Relaxed point defects in Al4C3 (R-3m)

Each is one defect in a periodic cell, named by the atoms that it adds and removes. Nearby atoms may have rearranged, and its site needn't be the most stable one. Unless it was free, the lattice is the bulk crystal's, which may come from another functional.

C in place of one Al atom (Al35C28, charge +2, atomic moments summing to 0.6 μB), loosely relaxed in r2SCAN:
63
Lattice="-1.6686 4.8168 -8.3156 -3.3372 3.8535 8.3156 5.0058 8.6703 0" pbc="T T T"
C -1.67 4.814 -5.386
C -0.347 5.583 -5.427
C 1.644 8.674 -5.419
C 3.316 11.954 -5.416
C 2.001 14.236 -5.415
Al -0.055 7.65 -5.053
Al 1.674 10.667 -5.053
Al 1.667 8.685 -3.277
Al -0.092 5.727 -3.171
Al -1.655 8.678 -3.249
Al 0.008 11.562 -3.24
Al 3.34 11.693 -3.195
Al 1.787 14.385 -3.194
C -3.323 7.677 -2.953
C 0.013 7.681 -2.929
C -1.66 10.6 -2.897
C 1.709 10.619 -2.938
C 0.04 13.508 -2.938
C -1.654 4.823 -2.647
Al -0.018 1.944 -1.027
Al 1.651 4.839 -0.992
Al -3.331 7.682 -1.027
Al 0.011 7.68 -0.994
Al 3.326 7.7 -1.028
Al -1.665 10.599 -0.98
Al 1.691 10.606 -1.004
Al 0.018 13.502 -1.003
Al -1.659 4.822 -0.808
C 1.662 2.878 0
C -1.681 8.67 -0.001
C 1.682 8.673 -0.003
C 0.005 11.563 -0.015
C -1.659 14.46 -0.003
C 0.024 5.793 0.059
C 3.342 11.524 0.067
C 1.639 14.472 0.068
Al -3.398 9.599 0.92
Al 3.384 9.601 0.935
Al -0.005 15.47 0.936
Al 0.037 3.829 1.014
Al 1.666 6.742 1.001
Al -1.67 6.786 1.013
Al 0.011 9.626 0.97
Al -1.67 12.536 0.972
Al 1.632 12.503 1.001
C -0.003 3.855 2.924
C -1.669 6.742 2.924
C 1.656 6.737 2.919
C -0.01 9.613 2.896
C 1.664 12.522 2.915
Al -0.019 11.552 3.249
Al -1.618 2.841 3.256
Al -0.005 5.778 3.251
Al -3.357 5.851 3.254
Al 1.73 8.64 3.264
Al -1.748 8.652 3.262
Al 0.014 9.624 5.039
Al 1.683 12.529 5.039
Al -1.652 6.748 5.065
C -3.354 5.805 5.362
C -1.683 8.692 5.387
C 0.003 11.561 5.372
C 1.668 12.523 8.228

Al in place of one C atom (Al37C26, charge -1), loosely relaxed in r2SCAN:
63
Lattice="-1.6686 4.8168 -8.3156 -3.3372 3.8535 8.3156 5.0058 8.6703 0" pbc="T T T"
Al -1.667 4.817 -8.314
Al -1.671 4.815 -5.394
C 0.024 5.796 -5.384
C 1.661 8.661 -5.413
C 3.33 11.51 -5.385
Al 0 7.712 -5.052
Al 1.66 10.586 -5.061
Al -0.026 5.765 -3.274
Al -1.655 8.671 -3.255
Al 1.664 8.673 -3.267
Al 0.005 11.563 -3.254
Al 3.334 11.608 -3.304
Al 1.709 14.423 -3.304
C -1.655 4.823 -2.871
C -3.289 7.686 -2.931
C 0.013 7.707 -2.904
C -1.657 10.602 -2.919
C 1.681 10.605 -2.924
C 0.014 13.491 -2.924
Al -0.009 2.141 -1.019
Al -1.688 4.806 -0.972
Al 1.692 4.805 -0.983
Al -3.156 7.59 -1.019
Al 3.161 7.608 -1.013
Al 0.002 7.732 -0.982
Al -1.638 10.614 -1.012
Al 1.662 10.613 -1.02
Al 0.009 13.472 -1.019
C -1.704 2.951 -0.001
C 1.702 2.966 0
C -3.301 5.719 0
C 0.004 5.782 0.02
C -1.587 8.66 0.001
C 1.588 8.681 -0.003
C -0.002 11.558 -0.021
C -1.701 14.373 -0.001
Al -0.009 3.869 1.019
Al -1.66 6.73 1.019
Al 1.64 6.726 1.011
Al -0.001 9.609 0.98
Al -3.16 9.736 1.011
Al 3.154 9.748 1.018
Al -1.691 12.534 0.981
Al 1.689 12.535 0.97
Al 0.009 15.198 1.018
C -0.014 3.849 2.923
C -1.68 6.736 2.923
C 1.658 6.739 2.918
C -0.012 9.634 2.902
C 3.289 9.654 2.931
C 1.655 12.518 2.87
Al -1.709 2.918 3.303
Al -3.333 5.732 3.303
Al -0.005 5.777 3.253
Al -1.664 8.668 3.264
Al 1.654 8.669 3.255
Al 0.026 11.575 3.273
Al -1.66 6.755 5.06
Al 0.001 9.628 5.05
C -3.329 5.83 5.384
C -1.661 8.679 5.411
C -0.025 11.545 5.382
Al 1.671 12.525 5.393

One Al vacancy (Al99C75, charge -3), relaxed in r2SCAN:
174
Lattice="-8.343 -4.8168 8.3156 0 9.6337 8.3156 -8.343 4.8168 -8.3156" pbc="T T T"
Al -8.343 4.816 -5.042
Al -11.665 2.897 -3.225
Al -5.024 2.898 -3.224
Al -8.343 2.951 -3.172
Al -9.957 5.746 -3.168
Al -6.731 5.745 -3.16
Al -8.344 8.647 -3.224
C -8.344 4.814 -3.027
C -13.345 1.927 -2.912
C -10.003 1.919 -2.895
C -6.684 1.919 -2.893
C -3.343 1.927 -2.912
C -11.681 4.825 -2.895
C -5.007 4.825 -2.892
C -10.022 7.699 -2.892
C -6.667 7.698 -2.892
C -8.344 10.588 -2.912
Al -13.326 1.938 -0.996
Al -3.362 1.939 -0.996
Al -9.949 1.952 -0.967
Al -6.738 1.953 -0.966
Al -11.627 4.856 -0.967
Al -5.059 4.855 -0.964
Al -10.02 7.637 -0.965
Al -6.667 7.638 -0.964
Al -8.344 10.566 -0.995
C -11.69 2.883 -0.011
C -4.997 2.882 -0.009
C -8.344 8.678 -0.008
C -8.344 2.72 0.11
C -10.157 5.863 0.111
C -6.531 5.863 0.112
Al -9.891 3.922 0.899
Al -6.799 3.923 0.899
Al -8.344 6.597 0.897
Al -8.343 0.924 1.027
Al -15.015 0.962 0.969
Al -11.67 0.973 0.984
Al -5.017 0.972 0.984
Al -1.673 0.961 0.971
Al -13.335 3.855 0.985
Al -3.353 3.854 0.985
Al -11.714 6.761 1.027
Al -4.974 6.76 1.028
Al -10.008 9.617 0.984
Al -6.68 9.616 0.985
Al -8.345 12.518 0.971
C -8.344 0.932 2.944
C -15.009 0.966 2.858
C -11.682 0.959 2.906
C -5.006 0.959 2.905
C -1.679 0.967 2.861
C -13.352 3.852 2.906
C -10.003 3.857 2.863
C -6.685 3.857 2.864
C -3.336 3.852 2.907
C -8.344 6.73 2.862
C -11.707 6.757 2.944
C -4.98 6.757 2.945
C -10.014 9.633 2.905
C -6.674 9.633 2.906
C -8.344 12.51 2.862
Al -11.669 2.895 3.211
Al -8.344 2.875 3.195
Al -5.019 2.895 3.211
Al -10.024 5.785 3.194
Al -6.663 5.786 3.194
Al -8.344 8.654 3.21
Al -13.372 0.015 3.261
Al -10.02 -0.008 3.259
Al -6.667 -0.008 3.26
Al -3.317 0.014 3.261
Al -15.015 2.86 3.262
Al -1.672 2.862 3.262
Al -13.359 5.774 3.26
Al -3.328 5.774 3.26
Al -11.682 8.679 3.26
Al -5.005 8.679 3.26
Al -9.989 11.569 3.261
Al -6.699 11.569 3.261
Al -10.003 3.857 5.032
Al -6.686 3.857 5.032
Al -8.344 6.729 5.032
Al -10.017 -1.928 5.073
Al -6.672 -1.928 5.074
Al -11.688 0.967 5.07
Al -8.344 0.96 5.056
Al -5.002 0.968 5.07
Al -13.348 3.842 5.07
Al -3.341 3.842 5.071
Al -15.02 6.737 5.074
Al -11.683 6.742 5.057
Al -5.005 6.742 5.057
Al -1.668 6.737 5.074
Al -13.347 9.634 5.074
Al -10.004 9.633 5.07
Al -6.684 9.633 5.071
Al -3.341 9.634 5.074
C -8.344 -2.892 5.399
C -10.017 -0.002 5.412
C -6.672 -0.002 5.412
C -11.669 2.895 5.402
C -8.344 2.888 5.401
C -5.02 2.895 5.402
C -13.352 5.773 5.412
C -10.013 5.778 5.401
C -6.675 5.778 5.4
C -3.336 5.774 5.412
C -15.018 8.667 5.399
C -11.679 8.671 5.412
C -8.344 8.653 5.402
C -5.009 8.672 5.412
C -1.67 8.667 5.399
Al -8.345 -2.885 7.315
Al -10.016 0.006 7.328
Al -6.672 0.005 7.328
Al -11.673 2.893 7.324
Al -8.344 2.893 7.318
Al -5.015 2.893 7.325
Al -13.344 5.771 7.329
Al -10.009 5.777 7.318
Al -6.679 5.777 7.317
Al -3.343 5.771 7.329
Al -15.012 8.663 7.316
Al -11.673 8.668 7.328
Al -8.344 8.66 7.325
Al -5.015 8.667 7.328
Al -1.675 8.665 7.316
C -10.008 -1.923 8.297
C -6.68 -1.923 8.295
C -11.642 0.974 8.323
C -8.344 0.964 8.318
C -5.045 0.974 8.322
C -13.319 3.878 8.324
C -10.005 3.856 8.321
C -6.684 3.857 8.322
C -3.369 3.878 8.324
C -15.011 6.742 8.297
C -11.679 6.74 8.318
C -8.344 6.733 8.321
C -5.009 6.74 8.318
C -1.677 6.742 8.295
C -13.347 9.624 8.295
C -10.021 9.593 8.322
C -6.667 9.592 8.324
C -3.34 9.624 8.294
Al -8.344 -0.977 9.313
Al -10.007 1.917 9.309
Al -6.68 1.916 9.308
Al -11.685 4.823 9.309
Al -8.344 4.815 9.305
Al -5.002 4.823 9.309
Al -13.358 7.71 9.312
Al -10.022 7.706 9.308
Al -6.666 7.705 9.309
Al -3.328 7.711 9.311
C -8.343 -0.977 11.231
C -10.005 1.924 11.228
C -6.682 1.924 11.228
C -11.678 4.821 11.228
C -8.344 4.815 11.224
C -5.01 4.821 11.228
C -13.359 7.711 11.23
C -10.016 7.7 11.227
C -6.672 7.699 11.228
C -3.33 7.71 11.229
Al -8.343 0.948 11.575
Al -10.013 3.851 11.567
Al -6.674 3.851 11.567
Al -11.692 6.749 11.574
Al -8.344 6.743 11.566
Al -4.995 6.748 11.575
Al -8.344 4.814 13.384
C -8.343 4.814 16.587
